Relaxed structures from a DFT study of interstitial O in amorphous In-Ga oxide (In:Ga = 1:1)

They can include metastable forms and reference structures, such as a clean host or a free molecule. Learned potentials proposed many of the starting structures, and made any amorphous part.

A periodic cell (Ga36In36O109), relaxed in r2SCAN:
181
Lattice="13.1439 0 0 0 13.1439 0 0 0 13.1439" pbc="T T T"
In 10.401 7.425 0.135
O 5.676 7.512 0.185
O 3.774 12.749 0.152
O 0.102 4.091 0.379
Ga 12.739 9.995 0.428
O 12.695 0.91 0.519
In 2.71 10.783 0.474
Ga 7.973 0.37 0.624
Ga 5.325 3.504 0.554
O 9.454 5.51 0.557
In 7.414 6.373 0.655
O 12.117 6.388 0.709
In 8.041 10.148 0.853
O 6.85 4.418 1.045
O 11.385 11.441 0.97
Ga 8.231 3.21 1.071
In 11.3 4.206 1.123
O 8.673 8.14 1.063
In 0.912 2.42 1.376
O 3.318 7.637 1.385
O 0.894 11.259 1.361
O 7.319 1.726 1.707
In 3.743 0.888 1.784
O 7.925 12.065 1.795
O 9.792 3.078 1.941
Ga 11.974 12.985 1.858
O 4.677 2.739 2.04
In 5.234 8.537 1.988
O 12.459 9.028 2.022
O 4.184 10.553 2.122
O 10.326 0.443 2.594
O 1.889 0.929 2.589
O 12.307 2.67 2.749
O 6.745 6.908 2.665
O 6.858 9.685 2.663
O 1.846 3.72 2.84
In 12.242 7.163 2.791
O 5.293 0.356 3.072
O 9.581 10.017 3.132
In 6.093 11.635 3.061
O 11.471 5.209 3.225
In 0.248 10.494 3.195
Ga 6.071 2.119 3.345
O 4.13 5.448 3.261
In 2.683 7.073 3.299
In 8.415 8.176 3.281
Ga 10.597 2.14 3.444
O 12.722 12.467 3.474
O 1.968 9.234 3.623
In 9.361 12.038 3.572
O 6.752 3.903 3.663
Ga 5.967 5.546 3.658
O 0.787 6.386 3.702
Ga 3.34 3.878 3.852
In 0.156 4.288 3.896
O 10.413 7.452 3.946
Ga 3.559 10.238 3.857
O 4.39 8.353 3.979
In 1.275 0.217 4.41
O 4.511 2.665 4.583
O 9.715 3.497 4.635
Ga 10.18 5.521 4.576
O 2.582 11.688 4.676
O 8.349 5.714 4.778
O 7.507 12.013 4.775
O 7.314 1.815 4.861
In 10.577 9.438 4.936
O 12.674 9.523 4.923
O 5.096 10.806 4.853
Ga 7.894 3.692 5.132
O 10.887 1.288 5.167
O 8.281 8.663 5.332
O 10.413 11.536 5.34
O 5.736 6.13 5.399
O 2.439 4.374 5.526
O 12.846 3.293 5.618
In 1.405 9.062 5.637
O 2.754 7.296 5.68
Ga 4.621 7.564 5.713
Ga 7.009 0.351 5.867
In 6.891 10.177 5.855
O 2.208 1.39 5.977
Ga 11.443 12.9 5.988
Ga 4.038 1.78 6.085
O 0.153 12.819 6.141
O 5.16 0.326 6.227
O 10.762 5.243 6.319
In 7.511 6.8 6.339
In 10.938 3 6.449
In 3.834 11.766 6.455
Ga 2.455 5.795 6.724
O 5.91 8.409 6.716
In 1.276 3.207 6.895
O 7.274 4.254 6.931
O 2.765 9.993 6.919
O 10.712 8.876 6.964
O 0.803 8.27 7.431
O 9.2 2.301 7.515
O 7.773 13.082 7.523
Ga 1.088 0.235 7.634
O 4.057 5.937 7.588
O 5.443 11.189 7.692
O 11.009 0.103 7.8
O 4.085 2.604 7.755
O 1.106 5.168 7.812
O 7.801 10.049 7.768
Ga 12.261 8.637 7.885
In 5.325 4.339 8.034
Ga 9.22 8.969 8.011
O 8.707 7.138 8.05
O 2.918 12.979 8.136
O 0.659 1.887 8.344
In 10.605 5.549 8.306
Ga 2.405 8.883 8.401
Ga 9.32 0.58 8.475
Ga 8.2 3.484 8.473
O 11.601 3.641 8.479
Ga 6.445 12.411 8.64
In 5.921 9.4 8.714
O 12.002 6.981 8.841
O 4.139 8.437 8.886
O 0.44 12.256 8.939
Ga 3.982 1.174 9.141
O 5.801 0.819 9.344
O 6.032 6.129 9.332
Ga 0.543 6.152 9.348
O 11.972 9.778 9.271
O 2.114 7.113 9.439
In 11.612 11.862 9.356
O 6.66 3.376 9.504
O 9.057 4.819 9.477
Ga 4.073 6.64 9.474
Ga 12.594 2.586 9.584
O 9.521 12.048 9.599
O 9.282 9.11 9.875
O 1.79 9.788 9.851
In 2.149 11.755 10.008
O 8.938 1.589 10.075
O 3.922 4.801 10.076
In 7.919 7.067 10.081
O 6.736 11.3 10.119
Ga 8.5 10.749 10.421
O 3.067 2.006 10.5
O 0.752 3.599 10.562
O 6.575 8.631 10.562
O 3.907 12.7 10.64
O 11.832 1.335 10.725
O 0.06 4.883 10.69
In 11.401 8.357 10.668
In 6.956 1.701 10.962
In 5.809 4.708 11.04
O 9.959 6.854 11.214
O 0.014 7.215 11.232
In 1.916 8.267 11.309
O 3.934 7.471 11.443
O 11.879 11.901 11.479
Ga 10.052 1.872 11.63
In 2.758 3.837 11.589
In 9.367 4.76 11.633
O 7.461 5.789 11.721
O 1.413 12.915 11.651
Ga 12.846 0.285 11.937
Ga 2.967 0.768 11.925
In 5.379 11.791 11.915
O 5.501 2.793 12.006
Ga 5.322 8.799 11.955
O 3.919 10.135 11.969
O 10.903 3.478 12.091
O 8.978 10.813 12.228
O 8.374 2.835 12.339
O 6.799 0.124 12.363
O 2.062 5.791 12.437
Ga 0.227 5.72 12.549
O 11.336 9.172 12.574
Ga 10.428 11.848 12.597
O 9.661 0.422 12.819
O 1.218 9.494 12.758
O 4.44 4.895 12.859
O 6.247 10.17 12.987
O 2.597 2.219 13.124
Ga 3.705 6.547 13.101

A periodic cell (Ga36In36O109), relaxed in HSE06:
181
Lattice="13.1439 0 0 0 13.1439 0 0 0 13.1439" pbc="T T T"
In 10.392 7.427 0.124
O 5.7 7.549 0.194
O 3.751 12.756 0.152
O 0.076 4.091 0.397
Ga 12.753 9.98 0.435
O 12.716 0.9 0.533
O 9.448 5.529 0.548
In 2.722 10.774 0.476
Ga 7.96 0.359 0.619
Ga 5.347 3.52 0.556
In 7.41 6.378 0.656
O 12.106 6.393 0.702
In 8.012 10.146 0.813
O 11.419 11.443 0.949
Ga 8.241 3.198 1.065
In 11.283 4.217 1.112
O 6.875 4.421 1.057
O 8.677 8.155 1.055
In 0.913 2.432 1.384
O 3.33 7.601 1.402
O 0.925 11.218 1.38
O 7.338 1.72 1.707
In 3.743 0.885 1.782
O 7.936 12.048 1.785
O 9.802 3.078 1.935
Ga 11.993 12.973 1.865
O 4.696 2.716 2.013
In 5.23 8.516 2.005
O 12.471 9.016 2.026
O 4.185 10.528 2.122
O 10.354 0.426 2.619
O 1.906 0.957 2.603
O 6.856 9.686 2.627
O 6.755 6.907 2.672
O 12.31 2.678 2.753
In 12.226 7.16 2.789
O 1.837 3.73 2.858
O 5.308 0.337 3.034
In 6.102 11.624 3.06
O 11.455 5.219 3.227
O 9.596 10.017 3.162
In 0.254 10.472 3.199
Ga 6.061 2.11 3.34
O 4.123 5.447 3.305
In 2.677 7.063 3.303
In 8.425 8.204 3.26
Ga 10.607 2.141 3.442
O 12.765 12.446 3.46
In 9.363 12.029 3.57
O 6.72 3.899 3.685
Ga 5.968 5.553 3.673
O 0.779 6.393 3.683
O 1.973 9.237 3.652
Ga 3.325 3.878 3.88
In 0.136 4.298 3.872
O 10.402 7.454 3.949
Ga 3.561 10.241 3.858
O 4.376 8.345 3.976
In 1.297 0.204 4.406
O 4.477 2.626 4.56
O 9.7 3.49 4.633
Ga 10.164 5.52 4.581
O 2.619 11.707 4.679
O 8.338 5.696 4.8
O 5.111 10.792 4.844
O 7.51 12.007 4.771
O 7.296 1.805 4.855
In 10.588 9.441 4.947
O 12.677 9.505 4.921
Ga 7.878 3.684 5.135
O 10.917 1.308 5.172
O 8.261 8.665 5.306
O 10.433 11.545 5.322
O 5.748 6.153 5.408
O 12.819 3.371 5.617
O 2.456 4.352 5.561
In 1.397 9.029 5.642
O 2.761 7.28 5.704
Ga 4.622 7.576 5.705
In 6.894 10.176 5.848
Ga 6.993 0.344 5.861
O 2.191 1.4 5.985
Ga 11.446 12.91 5.988
Ga 4.024 1.773 6.088
O 0.156 12.836 6.127
O 5.145 0.314 6.212
O 10.714 5.242 6.334
In 7.519 6.838 6.316
In 10.922 3.013 6.439
In 3.841 11.752 6.458
Ga 2.479 5.775 6.745
O 5.901 8.428 6.705
In 1.233 3.22 6.883
O 7.255 4.201 6.934
O 2.77 9.976 6.891
O 10.698 8.889 6.976
O 0.791 8.294 7.444
O 9.226 2.303 7.543
O 7.759 13.1 7.522
Ga 1.089 0.248 7.618
O 4.071 5.896 7.612
O 7.787 10.051 7.749
O 5.43 11.194 7.71
O 11.001 0.078 7.798
O 4.128 2.583 7.757
O 1.118 5.17 7.823
Ga 12.245 8.63 7.896
In 5.344 4.318 8.044
O 8.659 7.158 8.049
Ga 9.201 8.974 8.022
O 2.914 12.983 8.131
O 0.661 1.896 8.335
In 10.631 5.524 8.319
Ga 2.418 8.887 8.387
Ga 9.32 0.574 8.478
Ga 8.202 3.486 8.471
O 11.622 3.639 8.466
Ga 6.451 12.41 8.644
In 5.912 9.402 8.7
O 12.004 6.97 8.846
O 4.145 8.419 8.87
O 0.428 12.26 8.913
Ga 3.989 1.171 9.142
O 11.961 9.763 9.288
In 11.61 11.847 9.347
O 5.797 0.8 9.373
O 6.026 6.108 9.35
Ga 0.556 6.157 9.359
O 2.119 7.125 9.434
O 6.674 3.375 9.513
O 9.073 4.819 9.468
Ga 4.076 6.628 9.472
Ga 12.604 2.59 9.581
O 9.525 12.034 9.581
O 1.831 9.814 9.832
O 9.259 9.111 9.877
In 2.126 11.783 9.99
O 8.931 1.567 10.088
O 3.92 4.807 10.108
In 7.896 7.074 10.075
O 6.746 11.301 10.116
Ga 8.505 10.757 10.425
O 3.091 2.005 10.508
O 6.54 8.619 10.538
O 0.745 3.614 10.566
O 3.884 12.691 10.644
O 11.834 1.375 10.744
O 0.081 4.875 10.691
In 11.417 8.34 10.68
In 6.956 1.704 10.966
In 5.813 4.71 11.043
O 9.962 6.864 11.211
O 0.045 7.213 11.226
In 1.921 8.306 11.284
O 3.906 7.484 11.466
O 11.858 11.941 11.46
Ga 10.04 1.884 11.633
In 2.764 3.825 11.59
In 9.354 4.777 11.63
O 1.393 12.944 11.618
O 7.463 5.801 11.718
Ga 12.834 0.307 11.939
Ga 2.95 0.769 11.926
In 5.366 11.803 11.893
O 5.525 2.814 12.01
Ga 5.316 8.805 11.956
O 3.92 10.138 11.987
O 10.875 3.498 12.096
O 8.997 10.817 12.227
O 8.373 2.842 12.335
O 6.783 0.129 12.361
O 2.062 5.729 12.469
Ga 0.229 5.712 12.554
O 11.355 9.152 12.575
Ga 10.433 11.863 12.602
O 1.221 9.507 12.738
O 9.653 0.428 12.825
O 4.475 4.917 12.868
O 6.258 10.199 12.929
O 2.575 2.227 13.113
Ga 3.677 6.535 13.096

A periodic cell (Ga36In36O109, charge -1, net moment 1 μB), relaxed in r2SCAN:
181
Lattice="13.1439 0 0 0 13.1439 0 0 0 13.1439" pbc="T T T"
O 2.66 2.142 0.107
O 12.992 3.988 0.175
In 10.494 7.38 0.2
O 5.791 7.665 0.174
O 3.822 12.748 0.168
Ga 12.732 10.067 0.382
In 2.688 10.859 0.419
O 9.63 5.42 0.508
Ga 7.986 0.355 0.596
O 12.707 0.909 0.562
Ga 5.407 3.592 0.615
In 7.386 6.364 0.61
In 8.044 10.109 0.823
O 12.235 6.405 0.927
Ga 8.356 3.17 1.042
O 7.015 4.399 1.112
O 8.71 8.077 1.053
O 11.338 11.423 1.057
O 3.312 7.618 1.35
O 0.885 11.31 1.348
In 0.889 2.455 1.352
In 11.361 4.376 1.457
O 7.37 1.731 1.675
In 3.71 0.971 1.754
O 7.943 12.054 1.771
Ga 12.017 12.963 1.873
O 9.873 3.074 1.988
In 5.218 8.566 1.954
O 12.513 9.052 1.963
O 4.688 2.834 2.086
O 4.171 10.569 2.101
O 10.381 0.454 2.62
O 6.859 9.696 2.628
O 1.916 1.093 2.718
O 1.843 3.904 2.674
O 6.744 6.906 2.652
O 12.362 2.783 2.808
O 5.304 0.39 2.995
In 12.29 7.331 3.016
In 6.087 11.654 3.017
O 9.572 9.998 3.13
In 0.25 10.501 3.173
O 4.169 5.456 3.273
In 2.728 7.055 3.262
In 8.391 8.179 3.261
Ga 6.079 2.128 3.356
O 11.585 5.297 3.413
Ga 10.656 2.137 3.492
In 9.38 12.027 3.526
O 12.762 12.462 3.511
O 1.977 9.28 3.611
Ga 3.375 3.826 3.685
O 6.744 3.902 3.72
Ga 6.002 5.559 3.685
Ga 3.547 10.297 3.848
O 0.848 6.49 3.852
O 4.39 8.383 3.934
In 0.308 4.347 4.032
O 10.348 7.454 3.965
In 1.269 0.269 4.481
O 4.484 2.649 4.577
Ga 10.171 5.544 4.641
O 9.73 3.522 4.667
O 12.615 9.251 4.746
O 2.596 11.757 4.666
O 7.509 12.021 4.741
O 8.332 5.717 4.808
O 5.098 10.832 4.833
O 7.322 1.798 4.852
In 10.514 9.429 4.979
O 10.886 1.293 5.194
Ga 7.904 3.672 5.166
O 8.273 8.693 5.322
O 10.459 11.527 5.288
O 2.343 4.308 5.371
O 5.738 6.178 5.416
O 12.835 3.237 5.63
In 1.361 8.92 5.571
O 2.816 7.283 5.669
Ga 4.649 7.647 5.656
Ga 6.965 0.339 5.844
In 6.892 10.22 5.849
Ga 11.443 12.897 6.005
O 2.171 1.443 6.055
Ga 3.996 1.802 6.098
O 5.12 0.33 6.21
O 0.148 12.881 6.217
In 7.517 6.845 6.341
O 10.762 5.294 6.359
In 10.945 3.016 6.495
In 3.783 11.769 6.469
Ga 2.52 5.706 6.569
O 5.91 8.457 6.7
O 2.777 9.921 6.803
O 7.271 4.2 6.947
In 1.18 3.214 7.004
O 10.709 8.922 7.026
O 0.76 8.327 7.416
O 9.196 2.285 7.495
O 7.738 13.044 7.488
O 1.074 5.249 7.594
O 4.01 5.796 7.604
O 5.386 11.192 7.72
O 10.954 0.019 7.785
Ga 1.016 0.343 7.762
O 4.094 2.593 7.782
O 7.779 10.079 7.767
In 5.367 4.3 8.032
Ga 12.251 8.678 7.977
O 8.66 7.188 8.063
Ga 9.201 9.011 8.066
O 2.879 12.984 8.154
In 10.618 5.559 8.346
Ga 2.403 8.867 8.326
Ga 9.287 0.537 8.422
Ga 8.209 3.437 8.515
O 11.632 3.697 8.457
O 0.639 1.986 8.551
Ga 6.435 12.397 8.648
In 5.886 9.394 8.709
O 4.117 8.366 8.83
O 12.051 6.976 8.906
O 0.434 12.253 8.987
Ga 3.969 1.139 9.144
O 5.796 0.818 9.328
Ga 0.581 5.997 9.262
O 8.998 4.867 9.438
O 5.955 6.09 9.363
Ga 3.993 6.58 9.445
O 2.054 7.102 9.423
O 11.949 9.8 9.372
O 6.642 3.39 9.536
In 11.614 11.99 9.517
O 9.503 12.053 9.647
O 1.819 9.786 9.78
O 9.227 9.091 9.923
O 8.793 1.571 9.968
Ga 12.452 2.907 9.974
In 2.145 11.748 10.041
In 7.882 7.034 10.084
O 6.732 11.288 10.122
O 3.81 4.813 10.187
O 0.495 4.51 10.324
O 3.095 1.998 10.53
O 6.508 8.594 10.535
Ga 8.498 10.754 10.468
O 11.64 1.027 10.552
O 3.909 12.728 10.634
In 11.429 8.307 10.709
In 6.908 1.727 10.959
In 5.735 4.734 11.083
O 10.018 6.829 11.248
O 11.004 3.378 11.255
In 2.302 3.786 11.291
In 1.872 8.302 11.259
Ga 10.039 1.752 11.413
O 0.048 7.067 11.368
O 0.564 2.268 11.451
O 3.837 7.475 11.496
In 9.471 4.734 11.584
O 12.005 11.843 11.642
O 7.518 5.746 11.714
O 1.457 12.81 11.747
Ga 12.907 0.423 11.902
Ga 5.291 8.831 11.948
O 3.911 10.166 11.931
In 5.379 11.828 11.9
Ga 2.95 0.771 11.969
O 5.578 2.844 12.093
O 6.811 0.15 12.336
O 8.578 2.851 12.318
O 9.029 10.81 12.255
O 2.069 5.495 12.638
O 11.357 9.127 12.596
Ga 10.471 11.876 12.636
Ga 0.238 5.719 12.672
O 1.202 9.571 12.684
O 9.656 0.42 12.777
O 6.269 10.241 12.934
O 4.8 5.142 13.006
Ga 3.61 6.475 13.085

A periodic cell (Ga36In36O109, charge -1, net moment 1 μB), relaxed in HSE06:
181
Lattice="13.1439 0 0 0 13.1439 0 0 0 13.1439" pbc="T T T"
O 2.635 2.126 0.115
O 12.983 4.014 0.224
In 10.484 7.378 0.194
O 5.837 7.729 0.188
O 3.795 12.75 0.163
Ga 12.751 10.038 0.412
In 2.7 10.845 0.427
O 9.65 5.42 0.493
Ga 7.973 0.348 0.583
O 12.714 0.901 0.56
Ga 5.449 3.615 0.618
In 7.373 6.373 0.605
In 8.005 10.104 0.786
Ga 8.381 3.166 1.03
O 12.223 6.435 0.953
O 8.711 8.085 1.047
O 11.371 11.422 1.036
O 7.058 4.41 1.116
In 0.882 2.458 1.362
O 3.336 7.579 1.37
O 0.913 11.269 1.363
In 11.353 4.391 1.47
In 3.704 0.986 1.738
O 7.388 1.735 1.656
O 7.947 12.043 1.756
Ga 12.031 12.954 1.874
O 9.888 3.072 1.988
In 5.218 8.548 1.977
O 12.519 9.052 2
O 4.709 2.829 2.057
O 4.173 10.549 2.104
O 10.402 0.436 2.637
O 6.858 9.704 2.6
O 1.923 1.094 2.717
O 1.84 3.894 2.692
O 6.754 6.91 2.662
O 12.365 2.787 2.814
O 5.311 0.384 2.95
In 12.279 7.327 3.026
In 6.09 11.656 3.01
In 8.405 8.205 3.239
O 9.587 9.999 3.155
In 0.261 10.494 3.19
Ga 6.065 2.127 3.346
O 4.162 5.459 3.314
In 2.725 7.055 3.272
O 11.572 5.302 3.423
Ga 10.667 2.133 3.488
In 9.378 12.018 3.517
O 12.798 12.453 3.496
O 1.98 9.284 3.646
Ga 3.361 3.833 3.714
O 6.717 3.905 3.733
Ga 6.001 5.57 3.699
O 0.846 6.487 3.83
Ga 3.55 10.303 3.85
O 4.378 8.379 3.937
In 0.298 4.351 4.016
O 10.345 7.458 3.977
In 1.29 0.263 4.474
O 4.461 2.622 4.557
O 9.715 3.517 4.667
Ga 10.159 5.543 4.652
O 2.616 11.765 4.678
O 7.509 12.023 4.732
O 7.303 1.792 4.838
O 8.324 5.706 4.829
O 12.622 9.265 4.773
O 5.109 10.829 4.824
In 10.526 9.437 4.989
O 10.905 1.307 5.195
Ga 7.89 3.667 5.161
O 8.256 8.702 5.293
O 10.47 11.535 5.269
O 2.345 4.299 5.381
O 5.749 6.202 5.426
O 12.814 3.296 5.629
In 1.361 8.918 5.591
O 2.818 7.28 5.694
Ga 4.645 7.658 5.654
Ga 6.951 0.338 5.835
In 6.895 10.224 5.83
O 2.162 1.456 6.045
Ga 11.442 12.902 6.001
Ga 3.987 1.797 6.096
O 5.107 0.321 6.195
O 0.146 12.898 6.199
In 7.523 6.893 6.311
O 10.724 5.293 6.375
In 10.929 3.024 6.478
In 3.782 11.764 6.476
Ga 2.539 5.689 6.571
O 5.898 8.486 6.682
O 2.765 9.927 6.811
O 7.254 4.137 6.944
In 1.149 3.212 6.991
O 10.687 8.927 7.038
O 0.746 8.346 7.431
O 9.225 2.284 7.524
O 7.718 13.067 7.487
O 1.095 5.239 7.59
O 4.017 5.745 7.617
Ga 1.005 0.336 7.75
O 7.758 10.093 7.739
O 5.357 11.206 7.746
O 4.119 2.576 7.78
O 10.94 13.132 7.779
In 5.387 4.273 8.033
Ga 12.228 8.657 7.983
O 8.597 7.216 8.054
Ga 9.172 9.022 8.073
O 2.863 12.99 8.148
Ga 2.399 8.865 8.331
Ga 9.283 0.527 8.424
O 11.652 3.683 8.428
In 10.654 5.526 8.359
O 0.638 1.977 8.529
Ga 8.217 3.443 8.505
In 5.866 9.403 8.686
Ga 6.428 12.405 8.65
O 4.114 8.342 8.799
O 12.069 6.949 8.913
O 0.414 12.23 8.959
Ga 3.955 1.137 9.15
Ga 0.608 5.978 9.253
O 5.776 0.81 9.354
O 9.018 4.875 9.42
O 5.952 6.074 9.368
Ga 4.001 6.566 9.425
O 2.059 7.099 9.43
O 11.926 9.761 9.39
O 6.66 3.395 9.539
In 11.603 11.965 9.503
O 9.503 12.03 9.629
O 1.849 9.789 9.791
O 9.163 9.083 9.923
O 8.782 1.542 9.979
Ga 12.443 2.894 9.951
In 2.117 11.757 10.026
In 7.856 7.065 10.07
O 6.733 11.305 10.119
O 3.819 4.835 10.23
O 0.516 4.479 10.286
O 3.095 2.002 10.542
O 6.453 8.592 10.504
Ga 8.487 10.758 10.473
O 11.641 1.046 10.552
O 3.873 12.724 10.63
In 11.498 8.268 10.74
In 6.904 1.733 10.952
In 5.756 4.753 11.084
O 10.999 3.389 11.219
In 2.301 3.795 11.265
O 10.06 6.834 11.251
In 1.887 8.308 11.262
Ga 10.034 1.762 11.404
O 0.572 2.257 11.434
O 0.088 7.044 11.401
O 3.827 7.489 11.532
In 9.483 4.752 11.573
O 11.973 11.858 11.611
O 7.541 5.782 11.702
O 1.427 12.82 11.712
Ga 12.88 0.409 11.9
Ga 5.284 8.85 11.95
O 3.908 10.176 11.948
In 5.356 11.851 11.879
Ga 2.917 0.767 11.97
O 5.617 2.886 12.091
O 6.785 0.169 12.333
O 8.604 2.87 12.31
O 9.038 10.8 12.255
O 11.386 9.104 12.608
Ga 10.467 11.873 12.64
O 2.082 5.455 12.664
Ga 0.256 5.73 12.742
O 1.21 9.553 12.693
O 9.646 0.416 12.768
O 6.276 10.28 12.873
O 4.872 5.192 13.03
Ga 3.605 6.455 13.087

A periodic cell (Ga36In36O109, charge -2), relaxed in r2SCAN:
181
Lattice="13.1439 0 0 0 13.1439 0 0 0 13.1439" pbc="T T T"
O 2.641 2.147 0.078
O 3.873 12.785 0.134
In 10.479 7.405 0.196
O 5.83 7.706 0.171
O 12.959 4.056 0.28
Ga 12.714 10.093 0.383
In 2.643 10.954 0.353
O 12.712 0.916 0.55
O 9.593 5.445 0.523
Ga 7.978 0.359 0.589
Ga 5.411 3.622 0.634
In 7.377 6.365 0.61
In 8.035 10.121 0.797
O 12.191 6.455 0.951
O 8.701 8.099 1.049
Ga 8.349 3.169 1.059
O 7.019 4.407 1.149
O 11.325 11.442 1.066
In 0.862 2.474 1.314
O 3.313 7.594 1.341
O 0.871 11.333 1.364
In 11.322 4.412 1.489
In 3.707 0.997 1.723
O 7.36 1.727 1.683
O 7.941 12.058 1.765
In 5.204 8.573 1.936
Ga 12.035 12.979 1.865
O 9.853 3.093 2.027
O 12.503 9.074 1.968
O 4.683 2.85 2.091
O 4.161 10.581 2.073
O 10.392 0.466 2.629
O 6.852 9.705 2.606
O 1.905 1.077 2.669
O 1.858 3.886 2.672
O 6.754 6.909 2.662
O 12.359 2.778 2.826
O 5.292 0.398 2.984
In 12.28 7.341 3.013
In 6.079 11.661 3.001
O 9.581 9.999 3.138
In 8.393 8.196 3.249
In 0.25 10.506 3.179
O 4.184 5.457 3.277
In 2.725 7.046 3.251
Ga 6.094 2.126 3.352
O 11.58 5.305 3.446
Ga 10.67 2.142 3.516
In 9.394 12.028 3.512
O 12.753 12.466 3.516
O 1.973 9.265 3.604
Ga 3.396 3.82 3.672
O 6.766 3.9 3.733
Ga 6.017 5.554 3.688
O 0.845 6.484 3.832
Ga 3.54 10.295 3.814
O 4.387 8.379 3.916
In 0.311 4.34 4.008
O 10.344 7.458 3.988
In 1.28 0.26 4.446
O 4.527 2.666 4.574
O 9.751 3.517 4.705
Ga 10.184 5.54 4.69
O 2.585 11.731 4.651
O 7.515 12.011 4.724
O 7.35 1.785 4.838
O 8.344 5.703 4.847
O 12.616 9.259 4.757
O 5.091 10.826 4.814
In 10.512 9.431 4.992
O 10.921 1.293 5.215
Ga 7.92 3.66 5.186
O 8.258 8.7 5.312
O 10.463 11.529 5.288
O 2.366 4.312 5.359
O 5.743 6.177 5.421
O 12.847 3.27 5.632
Ga 4.649 7.648 5.636
In 1.368 8.932 5.571
O 2.818 7.283 5.667
Ga 6.995 0.33 5.833
In 6.883 10.229 5.848
O 2.219 1.43 5.961
Ga 11.469 12.885 6.006
Ga 4.032 1.781 6.066
O 5.15 0.309 6.185
O 0.178 12.844 6.204
In 7.518 6.869 6.338
O 10.764 5.287 6.414
In 10.984 3.005 6.534
In 3.787 11.759 6.45
Ga 2.52 5.705 6.564
O 5.897 8.463 6.689
O 2.778 9.916 6.814
In 1.242 3.183 6.949
O 7.266 4.147 6.962
O 10.697 8.904 7.036
O 0.751 8.318 7.407
O 9.217 2.278 7.5
O 7.772 13.03 7.47
O 1.081 5.225 7.587
O 3.995 5.767 7.617
Ga 1.035 0.315 7.749
O 5.406 11.181 7.69
O 10.973 0.003 7.785
O 4.109 2.568 7.751
O 7.778 10.076 7.762
In 5.37 4.28 8.019
Ga 12.246 8.67 7.984
O 8.613 7.203 8.082
Ga 9.195 9.01 8.087
O 2.898 12.965 8.106
Ga 2.395 8.847 8.33
Ga 9.309 0.541 8.428
In 10.654 5.505 8.413
O 0.704 1.966 8.461
Ga 8.21 3.399 8.544
O 11.654 3.652 8.521
Ga 6.468 12.376 8.625
In 5.874 9.383 8.701
O 4.108 8.341 8.829
O 12.059 6.97 8.924
O 0.451 12.265 9.014
Ga 3.997 1.103 9.112
Ga 0.59 5.971 9.239
O 5.829 0.796 9.3
O 8.983 4.859 9.446
O 5.917 6.062 9.375
O 2.033 7.1 9.429
O 11.944 9.806 9.37
O 6.62 3.385 9.546
Ga 3.957 6.55 9.457
In 11.625 12.019 9.546
O 9.503 12.074 9.65
O 1.798 9.765 9.777
O 9.229 9.107 9.939
O 8.77 1.605 9.957
Ga 12.468 2.893 10.085
In 7.846 7.007 10.084
O 6.742 11.273 10.105
In 2.145 11.718 10.06
O 3.737 4.808 10.236
O 0.433 4.574 10.39
O 11.569 1.018 10.546
O 3.271 1.996 10.539
O 6.483 8.575 10.523
Ga 8.51 10.77 10.476
O 3.925 12.682 10.571
In 11.427 8.319 10.72
In 6.883 1.732 10.959
In 5.677 4.719 11.089
O 10.007 6.832 11.246
O 0.586 2.182 11.314
O 10.975 3.393 11.307
In 2.195 3.663 11.283
In 1.848 8.305 11.279
Ga 10.022 1.763 11.421
O 0.029 7.118 11.438
O 3.813 7.477 11.515
In 9.443 4.737 11.607
O 7.489 5.73 11.715
O 12.047 11.882 11.656
O 1.52 12.719 11.827
Ga 12.994 0.517 11.855
Ga 2.96 0.776 11.929
Ga 5.272 8.832 11.943
O 3.899 10.173 11.92
In 5.382 11.83 11.867
O 5.591 2.856 12.13
O 6.816 0.149 12.321
O 8.551 2.849 12.337
O 9.043 10.853 12.256
O 2.043 5.449 12.648
O 11.329 9.165 12.596
Ga 10.499 11.918 12.629
Ga 0.216 5.719 12.685
O 1.181 9.613 12.674
O 9.647 0.439 12.79
O 6.276 10.257 12.892
O 4.838 5.191 13.043
Ga 3.552 6.436 13.073
